Relaxed structures from a DFT study of Al on Zr's site paired with one Zr vacancy in Al3Zr (I4/mmm)

They can include metastable forms and reference structures, such as a clean host or a free molecule. Learned potentials proposed many of the starting structures, and made any amorphous part.

A periodic cell (Al151Zr48), relaxed in r2SCAN:
199
Lattice="-10.004 10.004 -8.6122 -10.004 10.004 8.6122 10.004 10.004 -8.6122" pbc="T T T"
Al -1.865 21.865 -15.177
Al -1.984 18.057 -15.109
Al -2.009 16.009 -12.935
Al 2.017 15.998 -12.923
Al -4.015 17.997 -12.929
Al 0.009 17.952 -12.893
Al -2.062 20.008 -12.93
Al -4.009 22.002 -12.933
Al -4.009 16.008 -10.782
Al -0.001 15.993 -10.76
Al -4.02 20.004 -10.77
Al 0.001 19.993 -10.761
Al -4.018 24.015 -10.787
Zr -5.998 14.023 -10.679
Zr -2.002 18.007 -10.663
Zr -2.007 22.002 -10.664
Zr -2.015 14.003 -10.649
Zr 2.006 14.002 -10.647
Zr -6.021 17.998 -10.641
Zr -6.016 22.009 -10.644
Zr -6.023 26.026 -10.639
Al -4.072 10.028 -8.614
Al -0.014 10.009 -8.618
Al 4.003 10.01 -8.615
Al 8.097 10.008 -8.592
Al -6.203 11.98 -8.599
Al -2.019 12.005 -8.614
Al 2.004 12.007 -8.613
Al 6.052 11.968 -8.597
Al -8.121 14.013 -8.573
Al -4.033 13.986 -8.619
Al -0.005 14.001 -8.609
Al 4.034 13.986 -8.614
Al -10.008 15.932 -8.587
Al -6.033 15.985 -8.606
Al -2.013 16.004 -8.609
Al 2.011 15.993 -8.607
Al -8.027 17.986 -8.609
Al -4.011 18.005 -8.606
Al -0.003 17.998 -8.606
Al -6.017 20.004 -8.607
Al -2.006 20 -8.611
Al -8.011 22.017 -8.612
Al -4.013 22.007 -8.613
Al -6.016 24.019 -8.612
Al -8.036 26.042 -8.61
Al -9.913 28.244 -8.599
Zr -9.333 11.323 -8.525
Zr -2.022 10.009 -6.578
Zr 1.994 10.005 -6.576
Zr -2.019 14.004 -6.574
Zr 2.008 14.002 -6.573
Zr 6.034 13.966 -6.579
Zr -10.006 18.031 -6.567
Zr -6.018 17.999 -6.574
Zr -10.008 22.013 -6.571
Zr -6.008 22.014 -6.576
Zr -10.007 26.014 -6.558
Zr -6.016 26.021 -6.581
Al -8.032 8.031 -6.478
Al -4.02 8.012 -6.455
Zr -6.03 10.015 -6.544
Zr 5.954 9.99 -6.546
Al -4.029 11.998 -6.456
Zr -5.979 14.024 -6.548
Al -11.905 15.911 -6.489
Al -8.082 15.94 -6.5
Zr -1.994 18.018 -6.547
Al -0.011 8.01 -6.45
Al 3.987 7.999 -6.445
Al -0.009 12.005 -6.441
Al 4.003 12.003 -6.443
Al -9.976 13.793 -6.401
Al -4.003 16.017 -6.437
Al 0 15.997 -6.443
Al -12.008 20.008 -6.437
Al -8.003 20.012 -6.441
Al -4.013 20.01 -6.432
Al -12.005 24.02 -6.44
Al -8.007 24.016 -6.438
Al -9.919 9.938 -6.204
Al -7.991 12.008 -6.13
Al -3.99 5.988 -4.306
Al -0.001 6.003 -4.324
Al 3.994 6.007 -4.311
Al -5.976 7.978 -4.302
Al -2 7.998 -4.311
Al 1.991 8.006 -4.314
Al -4.004 9.997 -4.304
Al -0.005 10.007 -4.308
Al 3.991 10.003 -4.299
Al -5.94 12.003 -4.286
Al -2.005 12.007 -4.304
Al 1.995 12.008 -4.305
Al -12.041 13.975 -4.337
Al -7.953 14.045 -4.297
Al -3.998 14.016 -4.298
Al -0.004 14.016 -4.303
Al 4.007 14 -4.3
Al -13.997 16.007 -4.316
Al -10.013 16.023 -4.341
Al -5.997 16.028 -4.315
Al -2.001 16.02 -4.282
Al 2.013 16.004 -4.296
Al -12.021 18.008 -4.317
Al -8.003 18.013 -4.32
Al -3.994 18.016 -4.284
Al 0.013 17.973 -4.306
Al -14.023 20.017 -4.303
Al -10.009 20.011 -4.301
Al -6.001 20.018 -4.305
Al -2.018 20.033 -4.27
Al -12.015 22.014 -4.306
Al -8.005 22.014 -4.305
Al -3.992 22.018 -4.29
Al -14.008 24.019 -4.306
Al -10.008 24.017 -4.307
Al -5.993 24.003 -4.301
Al -7.919 9.941 -4.236
Al -10.056 11.988 -4.25
Al -5.973 5.975 -2.15
Al -1.974 5.975 -2.152
Al -1.993 10.001 -2.173
Al 1.992 10.006 -2.168
Al -10.016 14.008 -2.18
Al -5.988 14.013 -2.17
Al -1.998 14.019 -2.167
Al 1.996 14.015 -2.167
Al -14.034 18.023 -2.157
Al -10.017 18.021 -2.196
Al -6.008 18.01 -2.173
Al -14.042 22.01 -2.157
Al -10.013 22.01 -2.171
Al -5.992 22.015 -2.166
Zr 0.027 4.027 -2.133
Al 1.996 5.996 -2.146
Zr 0 8.004 -2.061
Al -5.976 9.99 -2.141
Zr -12.017 16.013 -2.064
Zr -8.013 16.01 -2.065
Al 1.974 18.027 -2.143
Al -1.973 18.069 -2.104
Zr -4.023 20.019 -2.053
Zr -3.952 3.96 -2.03
Zr -7.989 7.987 -2.031
Zr -3.973 7.977 -2.022
Zr -8.002 11.999 -2.05
Zr -3.984 12.004 -2.026
Zr -0.003 12.015 -2.044
Zr -3.99 16.024 -2.028
Zr -0.002 16.021 -2.046
Zr -16.065 20.039 -2.049
Zr -12.033 20.02 -2.039
Zr -8.004 20.018 -2.04
Al -3.931 5.945 0.007
Al -5.977 7.974 0.006
Al -1.97 7.981 0.004
Al -7.994 9.994 -0.002
Al -3.977 9.992 0.004
Al 0.001 10.007 -0.01
Al -10.008 12.003 -0.008
Al -5.991 12.008 -0.009
Al -1.993 12.008 0
Al -12.02 14.014 -0.014
Al -8.005 14.011 -0.021
Al -3.981 14.022 -0.002
Al -0.006 14.029 0.001
Al -14.03 16.035 -0.008
Al -10.017 16.024 -0.023
Al -5.999 16.018 -0.013
Al -1.965 16.093 0.002
Al -12.032 18.02 -0.013
Al -8.01 18.015 -0.014
Al -3.969 18.045 -0.002
Al -16.094 18.065 0.001
Al -1.764 3.821 0.061
Zr -7.994 7.999 2.044
Zr -3.978 7.978 2.033
Zr -12.002 12.004 2.035
Zr -7.998 12.008 2.014
Zr -3.995 12.01 2.027
Zr -12.015 16.016 2.016
Zr -8.009 16.015 2.006
Zr -3.997 16.021 2.027
Al -5.978 5.984 2.166
Al -9.999 10.008 2.17
Al -5.981 9.998 2.157
Al -14.011 14.011 2.165
Al -10.009 14.016 2.151
Al -5.999 14.016 2.152
Al -5.994 7.997 4.313
Al -7.946 9.989 4.255
Al -5.981 12.023 4.29
Al -10.027 12.059 4.262
Al -12.008 13.998 4.311
Al -7.988 14.04 4.276
Al -8.031 12.031 6.236
Al -9.882 9.98 6.286
Al -11.823 11.894 6.632

A periodic cell (Al151Zr48), relaxed in r2SCAN:
199
Lattice="-10.004 10.004 -8.6122 -10.004 10.004 8.6122 10.004 10.004 -8.6122" pbc="T T T"
Al -1.956 18.061 -15.084
Al -2.022 16.007 -12.921
Al 2.011 16.008 -12.925
Al -4.012 17.992 -12.917
Al -0.006 17.981 -12.926
Al -2.047 20.003 -12.932
Al -4.002 22.008 -12.928
Al -4.033 15.998 -10.768
Al -0.003 15.997 -10.789
Al -4.011 20.008 -10.78
Zr 6.003 13.988 -10.68
Zr -2.006 18 -10.666
Zr -6.068 13.988 -10.624
Zr -2.022 14.005 -10.642
Zr 2.011 14.007 -10.647
Zr -6.021 18.006 -10.639
Zr -6.004 22.023 -10.65
Al -4.011 10.019 -8.61
Al -0.001 10.012 -8.611
Al 4.009 10.008 -8.616
Al 8.053 10.036 -8.577
Al -6.1 11.999 -8.588
Al -2.014 12.013 -8.61
Al 2.009 12.01 -8.612
Al 6.045 12.004 -8.61
Al -8.304 13.96 -8.553
Al -4.049 14.001 -8.609
Al -0.003 14.008 -8.613
Al 4.035 14.007 -8.613
Al -6.1 15.982 -8.606
Al -2.017 16.003 -8.619
Al 2.01 16.002 -8.619
Al -8.039 18.007 -8.61
Al -4.023 17.995 -8.616
Al 0.002 17.997 -8.628
Al -10.004 20.039 -8.608
Al -6.005 20.012 -8.611
Al -2.01 20 -8.629
Al -8.005 22.024 -8.613
Al -4.003 22.014 -8.62
Al -6.011 24.02 -8.614
Al -8.019 26.038 -8.61
Al -10.015 28.084 -8.568
Al -9.87 11.731 -8.433
Zr -5.981 10 -6.556
Zr -2.008 10.02 -6.577
Zr 2.004 10.011 -6.574
Zr 5.982 9.987 -6.559
Zr -6.029 14.011 -6.566
Zr -2.014 14.013 -6.579
Zr 2.01 14.01 -6.577
Zr -6.032 17.995 -6.581
Zr -2.008 17.995 -6.597
Zr -10.006 22.03 -6.565
Zr -6.003 22.018 -6.576
Zr -2 22 -6.589
Zr -10.014 26 -6.568
Al -8.038 8.038 -6.483
Al 4.01 12.002 -6.464
Al -11.876 15.937 -6.54
Al -8.146 15.918 -6.472
Zr -9.996 18.083 -6.539
Al -4.013 19.998 -6.461
Al -0.004 19.99 -6.465
Al -3.993 8.002 -6.438
Al -0.006 8.017 -6.432
Al 3.993 7.997 -6.438
Al -11.901 11.969 -6.414
Al -8.071 12.042 -6.396
Al -4.017 12.018 -6.438
Al -0.001 12.015 -6.439
Al -4.027 16.005 -6.443
Al 0 16.003 -6.446
Al -12.011 20.031 -6.435
Al -7.998 20.029 -6.434
Al -12.018 24.017 -6.432
Al -7.999 24.019 -6.44
Al -9.927 10.047 -6.255
Al -12.006 14.011 -4.351
Al -3.975 6.012 -4.285
Al -0.015 6.04 -4.277
Al 3.98 6.004 -4.276
Al -5.993 7.988 -4.307
Al -2.003 8.015 -4.288
Al 2.001 8.016 -4.29
Al -7.933 10.003 -4.293
Al -3.998 10.012 -4.297
Al -0.004 10.022 -4.313
Al 4 10.013 -4.298
Al -9.987 12.039 -4.308
Al -5.989 12.013 -4.309
Al -2.007 12.021 -4.309
Al 2.002 12.018 -4.309
Al -7.991 14.017 -4.333
Al -4.013 14.017 -4.31
Al -0.001 14.013 -4.309
Al 4.008 14.013 -4.318
Al -13.979 16.02 -4.325
Al -10.005 16.042 -4.331
Al -6.019 16.018 -4.319
Al -2.007 16.006 -4.313
Al 2.005 16.005 -4.315
Al -12.006 18.018 -4.32
Al -8.001 18.018 -4.313
Al -4.013 18 -4.315
Al 0 17.994 -4.323
Al -14.005 20.013 -4.297
Al -10.007 20.027 -4.297
Al -6.009 20.011 -4.305
Al -2.022 19.977 -4.324
Al -12.018 22.021 -4.293
Al -7.999 22.021 -4.299
Al -4.006 21.985 -4.308
Al -14.034 24.009 -4.29
Al -10.008 24.019 -4.296
Al -5.99 24.01 -4.293
Al 0.026 3.905 -2.292
Al -10.001 9.999 -2.209
Al -5.984 10.001 -2.155
Al -2.009 10.025 -2.166
Al 2.008 10.029 -2.167
Al -13.999 14.014 -2.189
Al -10.003 14.015 -2.224
Al -6.006 14.016 -2.178
Al -2.002 14.014 -2.167
Al 2.001 14.015 -2.17
Al -13.995 18.006 -2.166
Al -10.006 18.018 -2.189
Al -6.009 18.006 -2.168
Al -2.003 18.006 -2.166
Al 2.001 18.004 -2.159
Al -14.027 22.015 -2.156
Al -10.007 22.019 -2.167
Al -1.889 5.933 -2.052
Al -5.981 6.005 -2.147
Al 1.934 6 -2.124
Zr -7.994 7.998 -2.054
Zr 0.008 8.081 -2.066
Zr -11.998 12.009 -2.059
Zr -8.004 12.008 -2.051
Zr -0.002 16.007 -2.057
Zr -4.013 19.986 -2.063
Zr -0.002 19.959 -2.106
Al -5.997 21.998 -2.149
Zr -3.971 7.996 -2.031
Zr -4.002 12.02 -2.033
Zr -0.001 12.018 -2.045
Zr -16.01 16.014 -2.034
Zr -11.997 16.008 -2.048
Zr -8.011 16.01 -2.042
Zr -3.997 16.014 -2.031
Zr -15.991 19.997 -2.047
Zr -12.008 20.022 -2.03
Zr -8.003 20.017 -2.034
Zr -1.612 3.817 0.011
Al -3.863 5.942 0.005
Al 0.016 6.045 -0.015
Al -5.972 7.982 -0.002
Al -1.966 8.005 0.006
Al -7.991 9.996 -0.01
Al -3.994 10.005 0.004
Al -10.002 11.998 -0.011
Al -6.002 12.008 0
Al -2.005 12.017 0.003
Al -12.001 14.008 -0.01
Al -8.008 14.009 0
Al -4 14.014 0.004
Al -0.002 14.019 -0.006
Al -14 16.005 0
Al -10.005 16.016 0.001
Al -6.008 16.012 0.005
Al -1.993 16.028 0.006
Al -15.992 18.011 0.007
Al -12.009 18.014 0.001
Al -8.004 18.011 0.004
Al -3.992 18.017 0.008
Al -18.032 19.932 0.033
Zr -7.995 7.996 2.024
Zr -3.975 7.999 2.038
Zr -8.012 11.999 2.043
Zr -4.011 12.014 2.047
Zr -16.009 16.011 2.039
Zr -11.998 16.004 2.05
Zr -4.008 16.009 2.049
Zr -3.987 3.99 2.068
Zr -8.019 16.002 2.063
Al -5.979 6.003 2.152
Al -5.994 9.997 2.158
Al -14.004 14.008 2.17
Al -10.01 13.999 2.169
Al -6.008 14.009 2.169
Al -5.994 7.992 4.303
Al -7.989 9.979 4.302
Al -10.007 11.939 4.281
Al -6.009 11.991 4.327
Al -12.049 14.005 4.28
Al -7.99 13.998 4.311
Al -11.993 11.991 6.38
Al -8.031 11.959 6.476

A periodic cell (Al151Zr48), relaxed in r2SCAN:
199
Lattice="-10.004 10.004 -8.6122 -10.004 10.004 8.6122 10.004 10.004 -8.6122" pbc="T T T"
Al -1.992 18.193 -15.09
Al 0.144 19.852 -14.853
Zr -1.992 21.669 -14.901
Al -1.993 16.014 -12.91
Al 2.027 15.994 -12.907
Al -4.041 22.013 -12.853
Al -4.035 17.926 -12.842
Al 0.05 17.926 -12.842
Al -1.992 19.927 -12.737
Al -4.007 15.99 -10.747
Al 0.022 15.99 -10.747
Al -3.934 20.077 -10.724
Zr -5.997 22.01 -10.66
Zr -6.013 13.986 -10.632
Zr -1.993 13.999 -10.634
Zr 2.027 13.985 -10.632
Zr -6.011 17.995 -10.63
Zr -1.993 17.996 -10.648
Al -1.992 20.064 -8.652
Al -3.943 22.014 -8.651
Al -8.068 10.007 -8.583
Al -4.001 9.997 -8.604
Al 0.015 9.996 -8.604
Al 4.083 10.007 -8.583
Al -6.013 11.988 -8.599
Al -1.993 12.001 -8.604
Al 2.028 11.987 -8.599
Al -8.025 13.965 -8.597
Al -3.999 13.995 -8.599
Al 0.014 13.995 -8.599
Al 4.039 13.965 -8.597
Al -6.004 15.997 -8.603
Al -1.993 15.999 -8.599
Al 2.019 15.997 -8.603
Al -8.001 18.007 -8.608
Al -3.988 18.018 -8.614
Al 0.003 18.018 -8.614
Al -9.997 20.016 -8.601
Al -5.988 20.024 -8.615
Al -7.999 22.023 -8.602
Al -9.998 24.035 -8.601
Al -5.984 24.003 -8.618
Al -8.011 26.034 -8.605
Al -10.014 28.101 -8.595
Al -10.044 11.883 -8.532
Al 6.058 11.883 -8.532
Zr -5.998 10.011 -6.555
Zr -1.993 10.005 -6.562
Zr 2.013 10.011 -6.555
Zr -5.995 13.999 -6.567
Zr -1.993 14.002 -6.564
Zr 2.01 13.999 -6.566
Zr -9.998 18.011 -6.571
Zr -5.987 18.019 -6.586
Zr -1.993 18.005 -6.581
Zr -10.001 22.027 -6.563
Zr -5.999 22.014 -6.57
Zr -10.011 26.044 -6.555
Al -7.981 7.994 -6.485
Al 3.996 7.994 -6.485
Zr -9.973 14.048 -6.541
Al -7.991 16.008 -6.452
Al -3.985 20.021 -6.458
Al -3.993 8.001 -6.437
Al 0.007 8.001 -6.437
Al -8.062 11.978 -6.434
Al -3.996 12.006 -6.43
Al 0.011 12.006 -6.43
Al 4.077 11.977 -6.434
Al -11.997 16.007 -6.412
Al -3.997 16.004 -6.436
Al 0.012 16.004 -6.436
Al -11.997 20.017 -6.432
Al -7.999 20.015 -6.439
Al -11.997 24.038 -6.43
Al -7.999 24.023 -6.435
Al 5.875 9.847 -6.241
Al -3.985 5.989 -4.296
Al 0 5.989 -4.296
Al 3.992 5.99 -4.295
Al -5.98 7.991 -4.301
Al -1.993 7.997 -4.302
Al 1.995 7.992 -4.301
Al -3.993 10.005 -4.293
Al 0.008 10.005 -4.293
Al -5.992 12.019 -4.305
Al -1.993 12.009 -4.296
Al 2.006 12.019 -4.305
Al -11.997 14.022 -4.315
Al -7.986 14.023 -4.294
Al -3.989 14.013 -4.296
Al 0.004 14.013 -4.296
Al 4.001 14.023 -4.294
Al -14.012 16.003 -4.286
Al -9.981 16.003 -4.286
Al -5.991 16.013 -4.301
Al -1.993 16.011 -4.31
Al 2.006 16.013 -4.301
Al -11.997 18.007 -4.306
Al -7.993 18.014 -4.303
Al -3.996 18.005 -4.319
Al 0.011 18.005 -4.319
Al -14 20.012 -4.3
Al -9.993 20.012 -4.3
Al -5.997 20.008 -4.313
Al -1.993 20.001 -4.33
Al -11.997 22.013 -4.296
Al -7.991 22.01 -4.304
Al -3.996 22.011 -4.312
Al -14.001 24.013 -4.287
Al -9.992 24.013 -4.287
Al -5.981 24 -4.3
Al -7.933 9.976 -4.248
Al 3.948 9.976 -4.248
Al -9.948 12.009 -4.241
Al -5.982 5.992 -2.154
Al -1.993 5.988 -2.162
Al 1.997 5.992 -2.154
Al -1.993 10.008 -2.158
Al -5.995 14.016 -2.159
Al -1.993 14.015 -2.155
Al 2.009 14.016 -2.159
Al -13.999 18.002 -2.171
Al -9.994 18.002 -2.171
Al -1.993 18.033 -2.17
Al -14 22.003 -2.156
Al -9.994 22.003 -2.156
Al -1.993 21.976 -2.163
Al -5.983 10.004 -2.145
Al 1.998 10.004 -2.145
Al -10.055 10.073 -2.112
Al -13.911 13.924 -2.14
Al -10.082 13.924 -2.14
Al -5.992 18.009 -2.149
Zr -4.012 19.999 -2.115
Al -5.976 21.997 -2.149
Zr -3.979 3.988 -2.034
Zr -0.006 3.988 -2.034
Zr -7.978 7.991 -2.018
Zr -3.984 7.998 -2.03
Zr -0.001 7.998 -2.03
Zr -7.992 12.006 -2.048
Zr -3.992 12.015 -2.027
Zr 0.007 12.014 -2.027
Zr -16.002 16.012 -2.023
Zr -11.997 16.001 -2.046
Zr -7.991 16.012 -2.023
Zr -3.982 16.017 -2.041
Zr -0.003 16.017 -2.041
Zr -15.999 20.01 -2.044
Zr -11.997 20.001 -2.034
Zr -7.994 20.01 -2.044
Al -3.97 5.986 0.004
Al -0.015 5.986 0.003
Al -5.988 8.003 0.004
Al -1.993 8.011 0.009
Al -8.001 10.02 -0.003
Al -3.993 10.012 0.011
Al -10.046 12.01 -0.039
Al -5.99 12.019 0.01
Al -1.993 12.018 0.007
Al -11.996 13.954 -0.037
Al -8.005 13.999 -0.006
Al -3.991 14.031 0.011
Al -13.983 15.995 -0.005
Al -10.01 15.995 -0.005
Al -5.978 16.03 0.007
Al -1.993 16.066 0.01
Al -16.012 18.018 0.006
Al -11.997 18.006 0.008
Al -7.982 18.018 0.006
Al -3.975 18.097 0.017
Al -1.993 19.998 -0.024
Al -1.993 3.868 0.071
Zr -8.002 8.015 2.026
Zr -3.991 8.007 2.042
Zr -11.997 12.004 2.039
Zr -7.99 12.01 2.042
Zr -3.989 12.023 2.05
Zr -15.984 15.995 2.036
Zr -8.009 15.995 2.036
Zr -4.016 4.044 2.071
Zr -11.997 16.009 2.05
Zr -3.979 16.04 2.058
Al -5.998 6.004 2.161
Al -10.004 10.017 2.154
Al -5.99 10.011 2.173
Al -13.984 13.995 2.154
Al -10.009 13.995 2.154
Al -5.99 14.019 2.177
Al -5.997 8.01 4.309
Al -7.992 10.004 4.299
Al -9.994 12.007 4.3
Al -5.998 12.006 4.309
Al -11.997 14.001 4.312
Al -8.008 13.996 4.313
Al -7.997 8.005 6.464
Zr -9.977 9.995 6.497
Al -8.013 11.993 6.463

A periodic cell (Al151Zr48), relaxed in r2SCAN:
199
Lattice="-10.004 10.004 -8.6122 -10.004 10.004 8.6122 10.004 10.004 -8.6122" pbc="T T T"
Al -1.949 18.081 -15.063
Al -2.008 16.029 -12.925
Al 2.014 16.01 -12.929
Al -4.012 18.019 -12.917
Al 0.014 18.015 -12.927
Al -2.048 20.112 -12.872
Al -4.217 21.971 -12.897
Al -3.969 23.96 -10.874
Al -4.016 16.007 -10.773
Al 0.002 16.011 -10.799
Al -4.032 20.03 -10.757
Al -2.05 21.989 -10.81
Zr 2.003 14.004 -10.651
Zr -2.005 18.022 -10.685
Zr -6.022 13.988 -10.642
Zr -2.009 14.015 -10.649
Zr -6.034 17.983 -10.635
Zr -6.074 22.004 -10.639
Zr -6.029 26.022 -10.642
Al -2.008 20.08 -8.664
Al -3.952 22.027 -8.678
Al -8.07 10.002 -8.57
Al 4.015 10.007 -8.6
Al 8.087 10.044 -8.573
Al -9.981 11.961 -8.554
Al -6.032 11.987 -8.594
Al -2.009 12.006 -8.615
Al 1.99 12.005 -8.614
Al 6.047 12.014 -8.577
Al -8.085 13.976 -8.569
Al -4.021 14.003 -8.604
Al -0.011 14.015 -8.615
Al 3.995 14.011 -8.618
Al -6.032 15.984 -8.592
Al -2.014 16.016 -8.618
Al 1.988 16.01 -8.619
Al -8.024 17.98 -8.599
Al -4.001 18.019 -8.628
Al -0.017 18.025 -8.64
Al -10.002 20.011 -8.61
Al -6.002 20.013 -8.615
Al -8.018 22.009 -8.602
Al -6.005 24.008 -8.628
Al -8.027 26.052 -8.605
Al -10.008 28.106 -8.562
Al -10.017 15.934 -8.546
Zr -5.939 9.976 -6.57
Zr -2.005 9.994 -6.579
Zr 1.981 9.992 -6.579
Zr -2.012 14.011 -6.572
Zr 1.978 14.013 -6.578
Zr 5.879 14.028 -6.578
Zr -10 18.048 -6.568
Zr -5.997 18.016 -6.577
Zr -2.008 18.013 -6.581
Zr 1.981 18.025 -6.598
Zr -10.004 22.02 -6.565
Zr -5.998 22.018 -6.578
Zr -10.003 26.012 -6.559
Al -3.985 7.979 -6.452
Al -0.009 7.991 -6.452
Al 4.004 8.009 -6.452
Al -8.087 8.117 -6.476
Zr 6.013 10.041 -6.539
Al -8.027 11.846 -6.465
Al 3.967 11.987 -6.46
Zr -6.031 13.988 -6.545
Al -3.993 20.024 -6.464
Al -3.997 12.006 -6.44
Al -0.013 12.003 -6.442
Al -11.932 15.905 -6.424
Al -8.047 16.002 -6.435
Al -4.013 16.006 -6.44
Al -0.015 16.016 -6.449
Al -12.01 20.014 -6.436
Al -7.996 20.02 -6.433
Al -12.006 24.023 -6.433
Al -7.998 24.02 -6.439
Al -10.245 10.249 -6.342
Al -9.759 13.881 -6.343
Zr -11.947 13.636 -4.55
Al -3.982 5.982 -4.298
Al -0.005 5.985 -4.304
Al 3.993 5.996 -4.303
Al -5.964 7.964 -4.31
Al -1.992 7.984 -4.303
Al 1.976 7.982 -4.306
Al -7.897 9.96 -4.312
Al -3.974 9.989 -4.293
Al -0.012 9.995 -4.304
Al 3.959 9.972 -4.296
Al -5.959 11.986 -4.303
Al -1.998 12.005 -4.301
Al 1.978 12.002 -4.312
Al -3.996 14.014 -4.291
Al -0.009 14.015 -4.305
Al 3.951 14.04 -4.297
Al -13.959 15.954 -4.327
Al -10.025 15.982 -4.328
Al -5.976 16.035 -4.291
Al -2.002 16.018 -4.304
Al 1.97 16.022 -4.305
Al -12.011 18.005 -4.333
Al -7.998 18.005 -4.308
Al -3.99 18.024 -4.3
Al -0.008 18.017 -4.316
Al -14.007 20.016 -4.307
Al -10.004 20.017 -4.304
Al -5.998 20.017 -4.3
Al -2.003 20.014 -4.315
Al -12.008 22.017 -4.301
Al -7.998 22.018 -4.302
Al -4.004 22.013 -4.3
Al -14.012 24.014 -4.298
Al -10.004 24.024 -4.299
Al -5.998 24.008 -4.3
Al -9.774 11.918 -4.217
Al -7.892 14.017 -4.235
Al -5.988 5.99 -2.161
Al -9.997 10.035 -2.155
Al -5.957 9.976 -2.161
Al -1.991 9.998 -2.153
Al 1.977 9.988 -2.16
Al -10.046 13.926 -2.237
Al -1.993 14.016 -2.161
Al 1.978 14.023 -2.163
Al -14.01 17.997 -2.202
Al -9.996 18.003 -2.206
Al -14.01 22.01 -2.169
Al -10.007 22.014 -2.172
Al -5.994 22.015 -2.156
Zr -0.015 3.99 -2.055
Al -1.986 5.977 -2.128
Al 1.976 5.979 -2.134
Al -5.959 14.023 -2.135
Zr -11.998 16.017 -2.07
Al -5.991 18.02 -2.149
Al -1.986 18.035 -2.137
Zr -3.983 3.986 -2.026
Zr -7.984 7.992 -2.049
Zr -3.967 7.976 -2.014
Zr -0.006 7.992 -2.035
Zr -7.911 11.982 -2.036
Zr -3.979 12.005 -2.027
Zr -0.001 12.008 -2.038
Zr -7.978 16.011 -2.037
Zr -3.972 16.037 -2.018
Zr -0.006 16.022 -2.045
Zr -16.007 20.014 -2.049
Zr -12.006 20.008 -2.042
Zr -7.998 20.014 -2.037
Zr -3.989 20.026 -2.033
Al -10.061 12.019 -0.08
Al -12.009 13.954 -0.056
Al -3.966 5.981 0.017
Al -5.992 7.996 0.001
Al -1.981 7.981 0.022
Al -8.004 10.008 -0.016
Al -3.987 10.001 0.011
Al -5.977 11.997 0.011
Al -1.995 12.011 0.007
Al -7.999 13.994 -0.023
Al -3.982 14.02 0.013
Al -0.004 14.021 0.002
Al -13.995 15.979 -0.031
Al -10.015 15.976 -0.034
Al -5.987 16.024 0.004
Al -1.98 16.046 0.017
Al -16.021 18.019 -0.006
Al -12.003 17.991 -0.021
Al -7.999 18.005 -0.011
Al -3.975 18.047 0.028
Al -14.002 20.004 -0.018
Al -10.009 20.003 -0.008
Al -1.906 3.92 0.176
Zr -4.001 8.005 2.035
Zr -8.003 12.009 2.018
Zr -3.999 12.012 2.047
Zr -16.001 16.007 2.02
Zr -11.999 15.996 2.034
Zr -8.016 15.992 2.015
Zr -3.995 16.024 2.047
Al -10.018 10.023 2.135
Zr -12.006 12.011 2.061
Al -10.016 13.993 2.148
Al -6.03 6.03 2.179
Al -6 10.006 2.173
Al -13.995 14.003 2.152
Al -5.999 14.01 2.171
Al -6.001 7.996 4.303
Al -8.001 10.009 4.293
Al -9.998 12.005 4.292
Al -6.004 12.008 4.305
Al -12.004 14.002 4.311
Al -8.009 13.998 4.305
Al -8.012 8.019 6.458
Zr -10 10.002 6.511
Al -11.989 12 6.459
Al -8.029 11.994 6.479
